Relaxed structures from a DFT study of F on O's site in amorphous In-Ga-Zn oxide (In:Ga:Zn = 1:2:1)

They can include metastable forms and reference structures, such as a clean host or a free molecule. Learned potentials proposed many of the starting structures, and made any amorphous part.

A periodic cell (FGa36In18O98Zn18, charge +1), relaxed in r2SCAN:
171
Lattice="12.9681 0 0 0 12.9681 0 0 0 12.9681" pbc="T T T"
In 8.527 12.853 0.008
O 0.075 1.482 0.118
Ga 11.417 8.417 0.13
Ga 5.838 10.724 0.11
Ga 1.207 6.312 0.258
O 2.673 7.582 0.285
O 2.27 12.621 0.307
O 11.659 10.27 0.368
O 12.738 4.979 0.473
O 5.166 5.208 0.522
Zn 2.654 3.61 0.739
O 6.868 9.259 0.669
O 9.686 8.261 0.769
Ga 8.634 9.852 0.759
O 12.95 7.694 0.865
In 11.13 1.452 0.971
O 3.389 1.868 1.103
O 7.263 11.758 1.129
O 4.743 11.879 1.099
O 7.671 3.676 1.156
Ga 9.149 6.516 1.167
Ga 1.531 1.117 1.295
O 2.256 5.304 1.434
Zn 3.808 6.478 1.431
O 1.754 10.18 1.438
O 9.135 1.149 1.575
Ga 6.52 5.022 1.752
O 7.447 6.589 1.781
Ga 12.879 4.136 2.101
Ga 0.796 8.827 2.098
Ga 11.294 10.957 2.126
O 11.724 12.703 2.13
O 1.143 2.741 2.244
O 11.322 3.111 2.244
Zn 6.372 8.182 2.236
O 6.309 1.455 2.312
O 10.374 5.824 2.294
O 9.469 10.621 2.294
Ga 6.058 12.58 2.327
Ga 7.93 2.26 2.355
In 2.934 11.633 2.388
Zn 4.448 1.922 2.728
O 4.611 7.59 2.772
O 1.339 12.961 2.779
O 12.192 9.528 2.928
O 4.316 0.054 3.374
O 1.734 7.883 3.353
O 6.189 4.688 3.504
Ga 12.714 0.189 3.77
O 8.725 3.003 3.843
O 3.635 3.274 3.802
O 0.403 4.722 3.847
O 7.268 8.8 3.848
Ga 10.584 2.825 3.914
Ga 3.453 8.472 3.881
O 6.728 11.816 3.884
O 3.571 10.342 3.976
Ga 10.551 5.964 4.054
In 8.374 10.616 4.123
In 1.673 2.991 4.287
Zn 0.737 6.586 4.301
O 11.27 1.258 4.458
O 11.796 7.176 4.641
Ga 11.552 9.027 4.575
Ga 4.815 4.289 4.697
O 11.999 11.687 4.695
O 0.954 1.176 5.043
O 10.918 4.34 4.962
In 7.714 4.322 5.121
O 9.053 6.385 5.097
O 9.836 9.366 5.081
In 5.11 12.251 5.096
Ga 7.587 7.621 5.161
O 5.999 3.171 5.6
O 3.342 8.267 5.744
Zn 10.586 12.884 5.793
O 6.744 6.132 5.892
Zn 3.047 10.167 5.971
O 4.056 5.281 6.064
O 12.638 9.31 6.066
O 8.809 11.51 6.146
Ga 1.949 0.296 6.252
O 1.539 3.614 6.333
In 12.609 4.517 6.257
O 0.841 6.381 6.285
Ga 12.795 11.124 6.278
O 1.632 11.421 6.265
O 3.738 0.237 6.517
O 6.165 0.384 6.689
O 9.396 1.249 6.654
Zn 2.747 6.702 6.672
O 7.65 8.674 6.71
O 4.927 10.707 6.679
Ga 9.193 9.742 6.869
O 8.791 4.154 6.975
Ga 5.461 5.835 7.182
In 9.366 6.26 7.236
In 12.394 7.608 7.228
O 11.638 12.047 7.331
In 5.508 2.406 7.417
Ga 9.993 2.754 7.396
O 11.848 2.837 7.396
Zn 5.882 9.164 7.411
In 8.048 0.031 7.633
O 11.418 5.688 7.64
O 10.294 8.177 7.636
Ga 5.012 12.236 7.795
O 1.206 0.695 7.933
Ga 2.448 3.925 7.889
O 5.216 7.409 8.055
O 5.955 4.447 8.222
O 3.689 2.634 8.415
O 2.683 5.694 8.424
Ga 0.073 2.044 8.574
O 9.167 10.346 8.664
O 7.033 1.956 8.823
Zn 10.62 11.759 8.856
F 1.092 11.035 8.984
O 6.569 12.111 8.951
O 1.183 3.398 9.194
In 7.715 3.997 9.155
O 12.884 8.273 9.163
O 3.785 11.947 9.155
Ga 2.111 12.642 9.165
O 9.72 3.108 9.252
Zn 10.732 4.818 9.343
O 8.944 5.824 9.29
O 5.901 9.522 9.481
O 9.268 12.965 9.49
In 10.276 8.677 9.723
Ga 5.414 7.785 9.866
O 12.189 1.463 10.123
Ga 2.941 6 10.222
Ga 0.223 9.848 10.153
In 7.726 10.445 10.236
O 11.402 10.445 10.222
Zn 4.755 10.883 10.416
In 6.551 0.717 10.47
In 3.296 2.552 10.524
Zn 12.756 6.828 10.517
O 3.648 7.692 10.462
O 1.996 0.738 10.604
In 10.098 1.546 10.64
O 11.949 5.018 10.724
O 8.48 8.525 10.67
O 4.076 4.65 10.789
O 6.311 6.666 10.978
Zn 0.617 4.076 11.053
Zn 8.295 6.66 11.078
O 7.113 4.069 11.229
O 4.769 1.283 11.304
O 1.401 6.066 11.283
O 11.371 7.86 11.37
O 1.47 9.596 11.428
Ga 0.359 0.737 11.453
O 6.435 11.629 11.485
O 12.937 11.903 11.546
O 8.035 1.513 11.734
Ga 5.609 5.107 11.68
Ga 3.03 8.724 11.924
Ga 11.129 11.37 11.908
O 1.962 3.16 11.959
O 4.371 9.966 12.055
O 9.164 10.868 12.186
O 10.549 0.151 12.251
O 10.184 2.99 12.308
Ga 8.373 3.441 12.437
Zn 11.052 4.785 12.493
O 9.202 5.579 12.501
Zn 3.973 0.415 12.807
Zn 1.222 11.074 12.788

A periodic cell (FGa36In18O98Zn18, charge +1), relaxed in HSE06:
171
Lattice="12.9681 0 0 0 12.9681 0 0 0 12.9681" pbc="T T T"
In 8.542 12.845 0.015
O 0.074 1.474 0.12
Ga 11.416 8.434 0.135
Ga 5.838 10.722 0.106
Ga 1.201 6.316 0.259
O 2.669 7.578 0.263
O 2.274 12.628 0.301
O 11.65 10.284 0.384
O 12.728 4.989 0.476
O 5.19 5.222 0.512
Zn 2.637 3.601 0.719
O 6.872 9.278 0.698
O 9.697 8.283 0.794
Ga 8.638 9.863 0.775
O 12.946 7.706 0.867
In 11.136 1.444 0.974
O 3.39 1.869 1.112
O 7.659 3.655 1.146
O 7.255 11.779 1.113
O 4.744 11.871 1.103
Ga 9.15 6.537 1.179
Ga 1.535 1.11 1.296
O 2.258 5.3 1.41
Zn 3.809 6.477 1.406
O 1.74 10.185 1.443
O 9.134 1.172 1.549
Ga 6.532 5.017 1.748
O 7.448 6.585 1.796
Ga 12.887 4.13 2.089
Ga 0.78 8.839 2.106
Ga 11.28 10.968 2.139
O 11.709 12.713 2.147
O 1.144 2.734 2.242
O 11.326 3.109 2.228
O 10.341 5.83 2.326
Zn 6.37 8.176 2.258
O 9.456 10.637 2.317
Ga 6.059 12.571 2.329
O 6.317 1.443 2.35
Ga 7.93 2.259 2.366
In 2.932 11.622 2.388
Zn 4.442 1.907 2.741
O 4.599 7.58 2.766
O 1.338 12.945 2.764
O 12.183 9.547 2.946
O 1.712 7.874 3.342
O 4.323 0.03 3.382
O 6.192 4.642 3.491
Ga 12.729 0.201 3.769
O 8.737 3.012 3.843
O 3.635 3.254 3.83
O 0.412 4.717 3.826
Ga 10.598 2.846 3.902
Ga 3.431 8.453 3.868
O 7.281 8.792 3.867
O 3.536 10.313 3.945
O 6.734 11.815 3.887
Ga 10.544 5.971 4.075
In 8.364 10.607 4.144
In 1.671 3.009 4.284
Zn 0.717 6.58 4.302
O 11.307 1.297 4.46
O 11.787 7.187 4.641
Ga 11.54 9.028 4.584
Ga 4.82 4.284 4.695
O 12.008 11.718 4.707
O 0.998 1.179 5.021
O 10.943 4.349 4.961
In 7.706 4.304 5.128
O 9.066 6.394 5.143
O 9.835 9.381 5.1
In 5.155 12.311 5.11
Ga 7.596 7.611 5.173
O 5.996 3.176 5.619
O 3.324 8.264 5.729
O 6.721 6.116 5.838
Zn 10.636 12.933 5.806
Zn 3.066 10.179 5.932
O 4.059 5.278 6.057
O 12.613 9.316 6.078
Ga 1.957 0.289 6.244
O 8.759 11.483 6.17
O 1.525 3.63 6.331
In 12.603 4.518 6.279
O 0.821 6.385 6.291
Ga 12.797 11.127 6.275
O 1.631 11.42 6.264
O 3.743 0.226 6.516
O 6.163 0.411 6.711
O 9.389 1.24 6.654
Zn 2.739 6.697 6.667
O 7.649 8.651 6.724
O 4.944 10.726 6.654
Ga 9.176 9.732 6.884
O 8.802 4.152 6.962
Ga 5.47 5.833 7.158
In 12.394 7.616 7.237
In 9.391 6.249 7.252
O 11.643 12.049 7.33
In 5.518 2.433 7.441
Ga 9.982 2.746 7.396
O 11.836 2.832 7.403
Zn 5.873 9.167 7.394
In 8.047 0.014 7.624
O 11.427 5.69 7.65
O 10.296 8.171 7.665
Ga 5.003 12.237 7.79
O 1.214 0.696 7.924
Ga 2.436 3.925 7.889
O 5.217 7.401 8.034
O 5.985 4.464 8.21
O 3.694 2.655 8.42
O 2.68 5.686 8.428
Ga 0.071 2.034 8.571
O 9.163 10.344 8.678
O 7.014 1.972 8.848
Zn 10.62 11.759 8.854
O 6.564 12.116 8.945
F 1.089 11.038 8.994
O 3.781 11.942 9.148
O 9.71 3.098 9.246
O 1.165 3.397 9.178
In 7.718 3.997 9.169
O 12.903 8.268 9.156
Ga 2.11 12.64 9.157
Zn 10.729 4.801 9.349
O 8.942 5.808 9.282
O 9.278 0.021 9.463
O 5.901 9.506 9.468
In 10.28 8.699 9.735
Ga 5.411 7.768 9.84
O 12.192 1.458 10.122
Ga 2.944 5.99 10.223
Ga 0.223 9.834 10.152
In 7.711 10.421 10.228
O 11.411 10.457 10.223
Zn 4.757 10.866 10.404
In 6.542 0.699 10.46
In 3.306 2.543 10.521
Zn 12.752 6.829 10.522
O 3.656 7.679 10.457
O 1.988 0.743 10.585
In 10.106 1.541 10.63
O 11.941 5.025 10.729
O 8.493 8.532 10.673
O 4.082 4.645 10.791
O 6.315 6.655 10.948
Zn 0.621 4.085 11.035
Zn 8.3 6.662 11.082
O 7.123 4.067 11.235
O 4.767 1.268 11.293
O 1.402 6.061 11.279
O 11.4 7.915 11.364
O 1.483 9.604 11.412
Ga 0.365 0.736 11.454
O 6.441 11.602 11.469
O 12.935 11.91 11.559
O 8.013 1.477 11.734
Ga 5.617 5.109 11.674
O 1.966 3.152 11.933
Ga 3.034 8.72 11.91
Ga 11.136 11.375 11.918
O 4.372 9.96 12.05
O 10.547 0.158 12.246
O 9.174 10.876 12.208
O 10.151 2.987 12.278
Ga 8.33 3.341 12.434
Zn 11.028 4.783 12.494
O 9.228 5.643 12.513
Zn 3.981 0.422 12.823
Zn 1.236 11.074 12.782

A periodic cell (FGa36In18O98Zn18, charge -1), relaxed in r2SCAN:
171
Lattice="12.9681 0 0 0 12.9681 0 0 0 12.9681" pbc="T T T"
In 8.496 12.874 0.015
O 0.081 1.556 0.138
Ga 5.834 10.748 0.088
Ga 11.397 8.436 0.18
Ga 1.199 6.336 0.27
O 2.648 7.623 0.273
O 2.28 12.645 0.313
O 11.624 10.284 0.411
O 12.738 5.002 0.508
O 5.129 5.179 0.474
Zn 2.721 3.635 0.622
O 6.867 9.287 0.651
Ga 8.629 9.889 0.797
O 12.938 7.702 0.915
O 9.665 8.277 0.853
In 11.125 1.469 0.965
O 3.409 1.9 1.087
O 7.644 3.684 1.139
Ga 9.096 6.522 1.132
O 4.756 11.918 1.061
O 7.268 11.774 1.173
Ga 1.539 1.149 1.296
O 2.284 5.296 1.383
Zn 3.81 6.512 1.378
O 1.735 10.199 1.442
O 9.129 1.178 1.58
Ga 6.471 5.018 1.726
O 7.378 6.595 1.7
Ga 12.924 4.12 2.111
Ga 0.786 8.854 2.128
O 11.706 12.732 2.146
Zn 6.37 8.203 2.211
Ga 11.282 10.984 2.17
O 6.314 1.462 2.336
O 1.176 2.734 2.281
O 11.357 3.104 2.263
O 10.227 5.724 2.279
O 9.455 10.648 2.342
In 2.928 11.671 2.329
Ga 7.923 2.287 2.357
Ga 6.038 12.588 2.365
Zn 4.444 1.93 2.742
O 4.597 7.651 2.691
O 1.324 0.012 2.766
O 12.18 9.549 2.949
O 4.303 0.06 3.343
O 1.757 7.939 3.379
O 6.158 4.69 3.479
Ga 12.716 0.207 3.784
O 8.732 3.034 3.839
O 7.26 8.777 3.841
Ga 10.589 2.83 3.917
O 3.642 3.252 3.853
O 0.439 4.707 3.85
Ga 3.498 8.544 3.861
O 3.619 10.405 3.918
O 6.628 11.738 3.916
Ga 10.518 5.929 4.015
In 8.329 10.612 4.15
In 1.681 2.935 4.325
Zn 0.77 6.581 4.266
O 11.27 1.273 4.49
O 11.804 7.128 4.46
Ga 11.491 8.939 4.548
Ga 4.822 4.291 4.726
O 11.983 11.704 4.683
O 10.93 4.345 4.963
In 4.861 11.928 5.016
O 0.963 1.108 5.083
In 7.737 4.365 5.128
O 9.046 6.376 5.118
O 9.794 9.329 5.066
Ga 7.574 7.621 5.176
O 6.056 3.188 5.582
O 3.564 8.2 5.66
O 6.651 6.142 5.808
Zn 10.569 12.872 5.801
O 12.578 9.263 6.002
O 4.012 5.191 6.149
O 8.801 11.492 6.138
O 0.862 6.379 6.233
Ga 12.747 11.066 6.245
Ga 1.899 0.191 6.334
O 1.511 3.581 6.337
In 12.623 4.555 6.258
O 3.694 0.126 6.422
Zn 2.894 9.863 6.411
O 1.589 11.302 6.358
O 6.105 0.352 6.688
O 9.391 1.232 6.683
O 7.652 8.67 6.719
Zn 2.746 6.827 6.752
O 4.831 10.618 6.768
Ga 9.223 9.718 6.887
O 8.854 4.181 6.968
Ga 5.452 5.829 7.179
In 9.508 6.301 7.246
O 11.582 11.966 7.313
In 5.567 2.374 7.376
Ga 10.017 2.741 7.403
O 11.873 2.854 7.418
In 12.663 7.704 7.36
Zn 5.896 9.146 7.443
In 7.988 0.003 7.615
O 10.351 8.22 7.62
O 11.532 5.749 7.683
F 1.871 8.597 7.679
Ga 2.521 3.963 7.811
Ga 4.904 12.252 7.767
O 1.144 0.563 7.988
O 5.219 7.387 8.083
O 6.004 4.446 8.193
O 3.732 2.638 8.313
O 2.642 5.708 8.438
Ga 0.124 2.007 8.565
O 9.165 10.375 8.66
O 7.077 1.966 8.804
Zn 10.597 11.793 8.885
O 6.491 12.111 8.959
In 7.757 4.012 9.13
O 3.678 11.905 9.127
O 1.277 3.349 9.163
O 9.752 3.121 9.255
Zn 10.795 4.819 9.342
O 8.996 5.818 9.273
O 12.68 8.436 9.302
Ga 1.81 12.237 9.268
O 9.226 0.025 9.491
O 5.94 9.501 9.513
In 10.439 8.751 9.739
Ga 5.422 7.778 9.892
Ga 0.442 10.23 9.942
O 12.198 1.52 10.14
Ga 2.949 5.996 10.227
In 7.761 10.428 10.255
O 11.436 10.575 10.257
In 6.563 0.727 10.446
In 3.217 2.43 10.382
Zn 4.764 10.917 10.354
O 1.964 0.646 10.537
O 3.67 7.677 10.504
In 10.098 1.556 10.645
Zn 12.778 6.957 10.628
O 8.59 8.537 10.628
O 11.992 5.055 10.732
O 4.071 4.625 10.752
Zn 0.648 4.094 10.987
O 6.353 6.654 10.973
Zn 8.356 6.689 11.025
O 7.12 4.056 11.198
O 4.758 1.286 11.253
O 1.405 6.082 11.291
O 1.399 9.586 11.425
Ga 0.394 0.809 11.469
O 11.264 7.754 11.484
O 6.48 11.642 11.492
Ga 5.61 5.085 11.63
O 8.026 1.533 11.736
O 12.916 12.003 11.686
O 1.966 3.116 11.887
Ga 2.991 8.774 11.899
Ga 11.138 11.399 11.943
O 4.364 10 12.017
O 9.16 10.883 12.223
O 10.514 0.178 12.266
O 10.191 3.015 12.31
Ga 8.384 3.485 12.429
Zn 11.072 4.816 12.482
O 9.187 5.569 12.478
Zn 3.976 0.445 12.777
Zn 1.221 11.072 12.781

A periodic cell (FGa36In18O98Zn18, charge -1), relaxed in HSE06:
171
Lattice="12.9681 0 0 0 12.9681 0 0 0 12.9681" pbc="T T T"
In 8.513 12.87 0.026
O 0.081 1.545 0.131
Ga 5.839 10.745 0.078
O 2.648 7.62 0.248
Ga 11.392 8.449 0.181
Ga 1.197 6.34 0.264
O 2.283 12.651 0.307
O 11.615 10.294 0.424
O 12.732 5.011 0.508
O 5.156 5.196 0.477
Zn 2.717 3.628 0.601
O 6.87 9.305 0.681
Ga 8.632 9.897 0.813
O 12.935 7.715 0.907
O 9.672 8.292 0.871
In 11.132 1.463 0.966
O 4.762 11.91 1.05
O 3.411 1.902 1.094
O 7.633 3.663 1.141
Ga 9.103 6.536 1.148
O 7.263 11.795 1.166
Ga 1.539 1.148 1.294
O 2.289 5.294 1.355
Zn 3.812 6.515 1.357
O 1.725 10.198 1.434
O 9.132 1.2 1.563
Ga 6.488 5.016 1.732
O 7.387 6.592 1.722
Ga 12.933 4.119 2.099
Ga 0.768 8.866 2.128
Zn 6.368 8.197 2.231
Ga 11.265 10.993 2.177
O 11.685 12.741 2.16
O 1.176 2.729 2.28
O 11.365 3.101 2.251
O 10.211 5.733 2.308
In 2.918 11.667 2.299
O 6.324 1.448 2.384
Ga 7.925 2.283 2.375
O 9.441 10.659 2.365
Ga 6.036 12.578 2.369
O 4.585 7.648 2.69
O 1.311 12.965 2.747
Zn 4.438 1.91 2.758
O 12.174 9.57 2.961
O 4.293 0.03 3.321
O 1.736 7.941 3.367
O 6.168 4.665 3.48
Ga 12.722 0.216 3.782
O 8.747 3.042 3.844
O 0.456 4.711 3.826
Ga 3.473 8.532 3.849
Ga 10.606 2.847 3.909
O 3.647 3.232 3.881
O 7.274 8.768 3.856
O 3.6 10.389 3.877
O 6.602 11.711 3.922
Ga 10.525 5.939 4.032
In 8.313 10.608 4.168
In 1.68 2.958 4.32
Zn 0.752 6.583 4.269
O 11.293 1.299 4.492
O 11.8 7.149 4.454
Ga 11.485 8.953 4.555
Ga 4.832 4.283 4.725
O 11.989 11.726 4.693
O 10.964 4.354 4.958
In 4.81 11.858 4.974
O 0.999 1.117 5.057
In 7.741 4.352 5.141
O 9.794 9.348 5.079
O 9.07 6.384 5.151
Ga 7.599 7.615 5.186
O 6.06 3.208 5.614
O 3.521 8.202 5.646
O 6.678 6.134 5.803
Zn 10.585 12.901 5.807
O 12.549 9.275 6.025
O 4.034 5.214 6.127
O 8.776 11.488 6.147
O 0.836 6.388 6.244
Ga 1.909 0.184 6.31
O 1.507 3.607 6.331
In 12.618 4.555 6.285
Ga 12.738 11.077 6.251
O 3.701 0.078 6.374
Zn 2.875 9.85 6.441
O 1.578 11.301 6.352
O 6.098 0.405 6.747
O 9.381 1.235 6.687
Zn 2.738 6.806 6.745
O 7.651 8.673 6.717
O 4.834 10.612 6.754
Ga 9.214 9.718 6.894
O 8.87 4.181 6.962
Ga 5.47 5.823 7.162
In 9.513 6.291 7.262
O 11.587 11.988 7.317
In 5.585 2.404 7.412
Ga 10.01 2.738 7.41
O 11.866 2.847 7.425
In 12.641 7.709 7.361
Zn 5.896 9.139 7.438
In 7.984 0.007 7.611
O 10.335 8.212 7.639
O 11.529 5.749 7.69
F 1.875 8.595 7.703
Ga 4.91 12.254 7.74
Ga 2.5 3.946 7.826
O 1.164 0.57 7.965
O 5.226 7.375 8.069
O 6.03 4.46 8.197
O 3.736 2.647 8.325
O 2.649 5.686 8.441
Ga 0.118 1.988 8.56
O 9.17 10.378 8.664
O 7.069 1.987 8.848
Zn 10.597 11.798 8.886
O 6.508 12.097 8.956
O 3.688 11.909 9.104
O 1.256 3.337 9.154
In 7.76 4.016 9.158
Ga 1.82 12.241 9.248
O 9.747 3.117 9.256
O 8.989 5.809 9.272
O 12.673 8.442 9.292
Zn 10.788 4.814 9.351
O 9.235 0.049 9.474
O 5.939 9.483 9.5
In 10.441 8.77 9.741
Ga 5.423 7.761 9.874
Ga 0.438 10.229 9.935
O 12.195 1.5 10.133
Ga 2.955 5.986 10.227
In 7.747 10.414 10.231
O 11.435 10.584 10.261
Zn 4.77 10.906 10.334
In 6.56 0.705 10.439
In 3.223 2.409 10.382
O 1.953 0.647 10.518
O 3.679 7.663 10.495
In 10.103 1.553 10.639
Zn 12.768 6.959 10.627
O 8.598 8.554 10.624
O 11.984 5.059 10.738
O 4.08 4.628 10.767
Zn 0.652 4.103 10.972
O 6.358 6.651 10.958
Zn 8.365 6.701 11.036
O 4.758 1.262 11.238
O 7.13 4.061 11.216
O 1.404 6.083 11.28
O 1.425 9.597 11.4
Ga 0.392 0.797 11.463
O 11.273 7.793 11.478
O 6.492 11.617 11.477
Ga 5.62 5.093 11.635
O 8.004 1.504 11.747
O 12.912 11.999 11.688
O 1.974 3.113 11.863
Ga 3.002 8.769 11.88
O 4.373 9.994 12.002
Ga 11.137 11.401 11.951
O 10.516 0.187 12.264
O 10.163 3.01 12.29
O 9.17 10.895 12.251
Ga 8.348 3.398 12.435
Zn 11.049 4.817 12.484
O 9.205 5.618 12.495
Zn 3.99 0.452 12.794
Zn 1.236 11.071 12.763
